Relaxed structures: Pmc21 ScAlN2(110) [wurtzite (10-10)] on F-43m AlSb(110)

3 cells of ScAlN2(110) on 4 of AlSb(110), with [1-11] along [1-10]; the film is strained by +4.9% and +2.0% in the plane and −4.5% along its normal. The learned potential PET-MAD placed the film on the substrate, for up to three pairs of terminations. DFT then relaxed up to 6 Å on each side of the interface, with the rest of the substrate held and the rest of the film rigid, and the same atoms of each slab alone.

The interface (86 Al, 84 N, 44 Sb and 42 Sc atoms), relaxed in r2SCAN+rVV10:
256
Lattice="8.7189 0 0 0 12.3304 0 0 0 56" pbc="T T F"
Sb 2.175 1.735 7.319
Sb 6.535 1.735 7.319
Sb 2.175 7.9 7.319
Sb 6.535 7.9 7.319
Al 4.353 0.486 8.129
Al 8.712 0.486 8.129
Al 4.353 6.652 8.129
Al 8.712 6.652 8.129
Al 2.182 3.056 9.647
Al 6.542 3.056 9.647
Al 2.182 9.221 9.647
Al 6.542 9.221 9.647
Sb 0.002 4.606 9.785
Sb 4.361 4.606 9.785
Sb 0.002 10.772 9.785
Sb 4.361 10.772 9.785
Al 4.359 0.02 11.945
Al 8.718 0.02 11.945
Sb 2.181 1.57 11.9
Sb 6.541 1.57 11.9
Al 4.359 6.186 11.945
Al 8.718 6.186 11.945
Sb 2.181 7.736 11.9
Sb 6.541 7.736 11.9
Al 2.18 3.083 14.102
Al 6.539 3.083 14.102
Sb 0 4.624 14.102
Sb 4.359 4.624 14.102
Al 2.18 9.248 14.102
Al 6.539 9.248 14.102
Sb 0 10.789 14.102
Sb 4.359 10.789 14.102
Al 0 0 16.282
Al 4.359 0 16.282
Sb 2.18 1.541 16.282
Sb 6.539 1.541 16.282
Al 0 6.165 16.282
Al 4.359 6.165 16.282
Sb 2.18 7.707 16.282
Sb 6.539 7.707 16.282
Al 2.18 3.083 18.462
Al 6.539 3.083 18.462
Sb 0 4.624 18.462
Sb 4.359 4.624 18.462
Al 2.18 9.248 18.462
Al 6.539 9.248 18.462
Sb 0 10.789 18.462
Sb 4.359 10.789 18.462
Al 0 0 20.641
Al 4.359 0 20.641
Sb 2.18 1.541 20.641
Sb 6.539 1.541 20.641
Al 0 6.165 20.641
Al 4.359 6.165 20.641
Sb 2.18 7.707 20.641
Sb 6.539 7.707 20.641
Al 2.18 3.083 22.821
Al 6.539 3.083 22.821
Sb 0 4.624 22.821
Sb 4.359 4.624 22.821
Al 2.18 9.248 22.821
Al 6.539 9.248 22.821
Sb 0 10.789 22.821
Sb 4.359 10.789 22.821
Sb 6.506 1.359 24.83
Sb 6.54 7.723 24.926
Al 0.085 0.018 25.038
Al 0.023 6.231 24.984
Al 4.405 6.154 25.018
Sb 2.243 7.704 24.966
Sb 2.227 1.621 25.084
Al 4.284 12.233 25.116
Al 6.527 2.964 26.861
Al 6.568 9.432 26.93
Sb 8.637 4.544 27.054
Al 2.282 3.345 27.193
Al 2.203 9.126 27.204
Sb 0.114 10.768 27.213
Sb 4.554 4.694 27.264
Sb 4.321 10.824 27.504
Sb 6.941 1.418 28.93
Sb 2.073 7.183 29.027
Sb 6.729 7.897 29.011
Sb 2.121 1.538 29.103
Al 8.128 5.635 29.404
Al 4.621 6.45 29.382
Al 4.545 0.62 29.526
Al 8.463 11.544 29.778
N 7.736 4.857 31.12
N 1.922 2.278 31.226
Sc 6.542 3.047 31.202
N 4.881 6.198 31.235
N 7.805 10.551 31.28
N 4.482 0.332 31.408
Al 6.636 9.101 31.389
Al 0.664 0.87 31.481
Sc 0.816 7.3 31.53
Sc 3.31 10.866 31.457
Al 3.688 4.904 31.682
Sc 0.772 3.867 32.013
Sc 6.496 12.119 32.015
N 4.621 3.388 32.093
Al 6.566 6.093 32.144
Sc 3.716 7.892 32.103
N 1.919 8.952 32.112
N 4.958 9.635 32.15
N 7.746 1.655 32.221
Al 3.529 1.824 32.178
N 2.051 5.588 32.222
N 7.555 7.691 32.226
N 1.664 11.808 32.294
Al 0.598 10.255 32.43
N 0.54 3.423 34.03
N 6.218 5.693 34.037
Al 5.166 10.101 34.024
N 6.328 11.614 34.011
N 3.276 1.642 34.106
Al 8.03 1.959 34.071
Sc 5.027 3.86 34.109
Al 2.274 5.987 34.1
N 3.498 7.416 34.091
Sc 7.91 8.091 34.193
Sc 2.082 12.177 34.224
N 0.292 9.927 34.268
Sc 2.229 8.969 34.768
N 0.222 0.547 34.904
Sc 5.115 0.747 34.878
N 6.404 2.51 34.945
Al 2.148 2.993 34.945
N 3.213 4.56 34.88
Sc 8.062 4.904 34.883
N 0.637 6.638 34.904
N 6.068 8.693 34.899
N 3.538 10.735 34.893
Al 5.091 7.07 34.954
Al 7.914 11.278 34.989
Sc 0.644 0.882 36.849
N 1.851 2.684 36.837
Al 6.624 2.933 36.8
Sc 3.55 4.992 36.849
N 4.758 6.794 36.837
Al 0.812 7.043 36.8
Sc 6.457 9.102 36.849
N 7.664 10.904 36.837
Al 3.718 11.153 36.8
N 4.892 0.318 36.864
N 7.798 4.428 36.864
N 1.985 8.539 36.864
N 7.543 1.509 37.646
N 1.73 5.619 37.646
N 4.637 9.729 37.646
Sc 3.687 1.818 37.66
N 4.987 3.566 37.672
Al 0.721 4.018 37.711
Sc 6.594 5.928 37.66
N 7.894 7.677 37.672
Al 3.627 8.128 37.711
Sc 0.781 10.038 37.66
N 2.081 11.787 37.672
Al 6.533 12.238 37.711
N 3.498 1.304 39.632
Sc 7.97 1.867 39.617
N 0.458 3.669 39.605
Al 5.231 3.918 39.567
N 6.404 5.414 39.632
Sc 2.157 5.978 39.617
N 3.364 7.779 39.605
Al 8.137 8.028 39.567
N 0.592 9.524 39.632
Sc 5.063 10.088 39.617
N 6.27 11.889 39.605
Al 2.325 12.138 39.567
N 0.688 0.442 40.439
N 6.149 2.494 40.413
Sc 2.294 2.803 40.428
N 3.594 4.552 40.439
N 0.337 6.605 40.413
Sc 5.2 6.913 40.428
N 6.5 8.662 40.439
N 3.243 10.715 40.413
Sc 8.107 11.023 40.428
Al 5.14 0.893 40.478
Al 8.046 5.003 40.478
Al 2.233 9.113 40.478
Al 0.931 0.793 42.335
Al 3.838 4.903 42.335
Al 6.744 9.013 42.335
N 4.877 0.544 42.373
N 2.105 2.289 42.399
Sc 6.576 2.853 42.385
N 7.783 4.654 42.373
N 5.011 6.399 42.399
Sc 0.764 6.963 42.385
N 1.971 8.764 42.373
N 7.917 10.509 42.399
Sc 3.67 11.073 42.385
N 8.013 1.427 43.207
Al 3.746 1.878 43.246
N 4.756 3.48 43.181
Sc 0.9 3.788 43.195
N 2.201 5.537 43.207
Al 6.653 5.988 43.246
N 7.662 7.59 43.181
Sc 3.807 7.898 43.195
N 5.107 9.647 43.207
Al 0.84 10.099 43.246
N 1.85 11.7 43.181
Sc 6.713 12.009 43.195
N 3.44 1.559 45.144
Al 8.208 1.792 45.082
N 6.346 5.669 45.144
Al 2.395 5.902 45.082
N 0.534 9.779 45.144
Al 5.302 10.012 45.082
N 0.663 3.292 45.171
Sc 5.124 3.854 45.181
N 3.569 7.402 45.171
Sc 8.03 7.965 45.181
N 6.475 11.512 45.171
Sc 2.218 12.075 45.181
N 0.386 0.397 45.948
Sc 5.251 0.698 45.891
N 6.572 2.407 45.899
N 3.292 4.507 45.948
Sc 8.158 4.809 45.891
N 0.759 6.517 45.899
N 6.199 8.617 45.948
Sc 2.345 8.919 45.891
N 3.665 10.628 45.899
Al 2.319 2.896 45.969
Al 5.225 7.006 45.969
Al 8.132 11.117 45.969
Al 6.748 2.763 47.845
Al 0.936 6.874 47.845
Al 3.842 10.984 47.845
N 4.991 0.183 47.91
N 2.026 2.557 47.881
N 7.898 4.293 47.91
N 4.932 6.667 47.881
N 2.085 8.403 47.91
N 7.839 10.777 47.881
Sc 0.76 0.774 47.952
Sc 3.667 4.884 47.952
Sc 6.573 8.994 47.952
N 5.042 3.342 48.448
Al 0.932 3.99 48.37
N 7.948 7.452 48.448
Al 3.838 8.1 48.37
N 2.135 11.562 48.448
Al 6.745 12.21 48.37
N 7.655 1.376 48.695
Sc 3.858 1.771 48.663
N 1.842 5.487 48.695
Sc 6.765 5.881 48.663
N 4.749 9.597 48.695
Sc 0.952 9.991 48.663

The strained slab of Pmc21 ScAlN2(110) [wurtzite (10-10)] alone (42 Al, 84 N and 42 Sc atoms), relaxed in r2SCAN+rVV10:
168
Lattice="8.7189 0 0 0 12.3304 0 0 0 30.72" pbc="T T F"
N 2.047 2.458 6.704
Sc 6.595 3.123 6.739
N 4.954 6.568 6.704
Sc 0.782 7.232 6.74
N 7.859 10.678 6.704
Sc 3.687 11.341 6.74
N 4.767 0.646 6.971
Al 0.938 1.101 7.021
N 7.675 4.759 6.971
Al 3.845 5.21 7.021
N 1.861 8.868 6.971
Al 6.75 9.321 7.021
Sc 0.87 3.978 7.435
Sc 3.776 8.088 7.435
Sc 6.682 12.199 7.435
N 7.937 1.647 7.503
N 4.718 3.659 7.478
N 2.125 5.757 7.503
N 7.624 7.77 7.479
N 5.03 9.866 7.504
N 1.811 11.88 7.478
Al 3.658 2.072 7.55
Al 6.564 6.183 7.551
Al 0.75 10.293 7.551
Al 8.164 2.048 9.414
N 0.641 3.505 9.441
Al 2.352 6.158 9.414
N 3.547 7.615 9.441
Al 5.258 10.268 9.414
N 6.453 11.725 9.44
N 3.374 1.78 9.495
Sc 5.116 4.07 9.492
N 6.28 5.889 9.496
Sc 8.022 8.181 9.493
N 0.468 10 9.496
Sc 2.21 12.291 9.492
N 0.371 0.619 10.215
Sc 5.223 0.892 10.191
N 6.529 2.654 10.238
N 3.278 4.729 10.215
Sc 8.13 5.003 10.191
N 0.716 6.764 10.238
N 6.184 8.84 10.216
Sc 2.317 9.113 10.191
N 3.622 10.874 10.238
Al 2.254 3.122 10.301
Al 5.16 7.232 10.301
Al 8.067 11.343 10.3
Al 6.727 3.057 12.136
Al 0.914 7.167 12.136
Al 3.82 11.277 12.136
N 4.994 0.443 12.2
Sc 0.747 1.007 12.186
N 1.953 2.808 12.174
N 7.9 4.553 12.2
Sc 3.653 5.117 12.186
N 4.86 6.918 12.174
N 2.088 8.663 12.2
Sc 6.559 9.227 12.186
N 7.766 11.028 12.174
Al 6.635 0.032 13.047
N 7.645 1.634 12.982
Sc 3.79 1.942 12.996
N 5.09 3.691 13.008
Al 0.823 4.142 13.047
N 1.833 5.744 12.982
Sc 6.696 6.052 12.996
N 7.996 7.801 13.008
Al 3.729 8.252 13.047
N 4.739 9.854 12.982
Sc 0.883 10.162 12.996
N 2.183 11.911 13.008
N 0.56 3.793 14.941
Al 5.333 4.043 14.903
N 3.466 7.903 14.941
Al 8.24 8.153 14.903
N 6.373 12.014 14.941
Al 2.427 12.263 14.903
N 3.6 1.428 14.968
Sc 8.072 1.992 14.953
N 6.507 5.538 14.968
Sc 2.259 6.102 14.953
N 0.694 9.648 14.968
Sc 5.166 10.212 14.953
N 6.252 2.619 15.749
N 0.439 6.729 15.749
N 3.346 10.839 15.749
N 0.79 0.566 15.775
Al 5.242 1.018 15.815
Sc 2.396 2.928 15.764
N 3.696 4.676 15.775
Al 8.148 5.128 15.815
Sc 5.303 7.038 15.764
N 6.603 8.786 15.775
Al 2.336 9.238 15.815
Sc 8.209 11.148 15.764
N 4.979 0.668 17.709
Al 1.034 0.918 17.671
N 2.207 2.413 17.735
Sc 6.678 2.977 17.721
N 7.886 4.779 17.709
Al 3.94 5.028 17.671
N 5.113 6.524 17.735
Sc 0.866 7.087 17.721
N 2.073 8.889 17.709
Al 6.846 9.138 17.671
N 8.02 10.634 17.735
Sc 3.772 11.197 17.721
N 8.116 1.551 18.543
N 4.858 3.604 18.517
Sc 1.003 3.913 18.531
N 2.303 5.661 18.543
N 7.765 7.714 18.517
Sc 3.909 8.023 18.531
N 5.209 9.772 18.543
N 1.952 11.825 18.517
Sc 6.815 12.133 18.531
Al 3.849 2.003 18.582
Al 6.755 6.113 18.582
Al 0.942 10.223 18.582
Al 8.31 1.917 20.419
Al 2.498 6.027 20.419
Al 5.404 10.137 20.419
N 3.542 1.683 20.48
N 0.765 3.416 20.507
Sc 5.226 3.979 20.517
N 6.448 5.793 20.48
N 3.671 7.526 20.507
Sc 8.133 8.089 20.517
N 0.636 9.904 20.48
N 6.577 11.636 20.507
Sc 2.32 12.199 20.517
Sc 5.354 0.823 21.227
N 6.674 2.532 21.235
Sc 8.26 4.933 21.227
N 0.861 6.642 21.235
Sc 2.447 9.043 21.227
N 3.768 10.752 21.235
N 0.488 0.521 21.284
Al 2.421 3.021 21.305
N 3.395 4.631 21.284
Al 5.328 7.131 21.305
N 6.301 8.742 21.284
Al 8.234 11.241 21.305
N 5.094 0.308 23.246
N 2.128 2.682 23.217
Al 6.85 2.888 23.181
N 8 4.418 23.246
N 5.035 6.792 23.217
Al 1.038 6.998 23.181
N 2.187 8.528 23.246
N 7.941 10.902 23.217
Al 3.944 11.108 23.181
Sc 0.863 0.898 23.288
Sc 3.769 5.008 23.288
Sc 6.675 9.119 23.288
Al 6.847 0.004 23.706
Al 1.034 4.114 23.706
Al 3.941 8.225 23.706
N 5.144 3.466 23.784
N 8.05 7.577 23.784
N 2.237 11.687 23.784
N 7.757 1.501 24.031
Sc 3.961 1.895 23.999
N 1.945 5.611 24.031
Sc 6.867 6.006 23.999
N 4.851 9.721 24.031
Sc 1.055 10.116 23.999
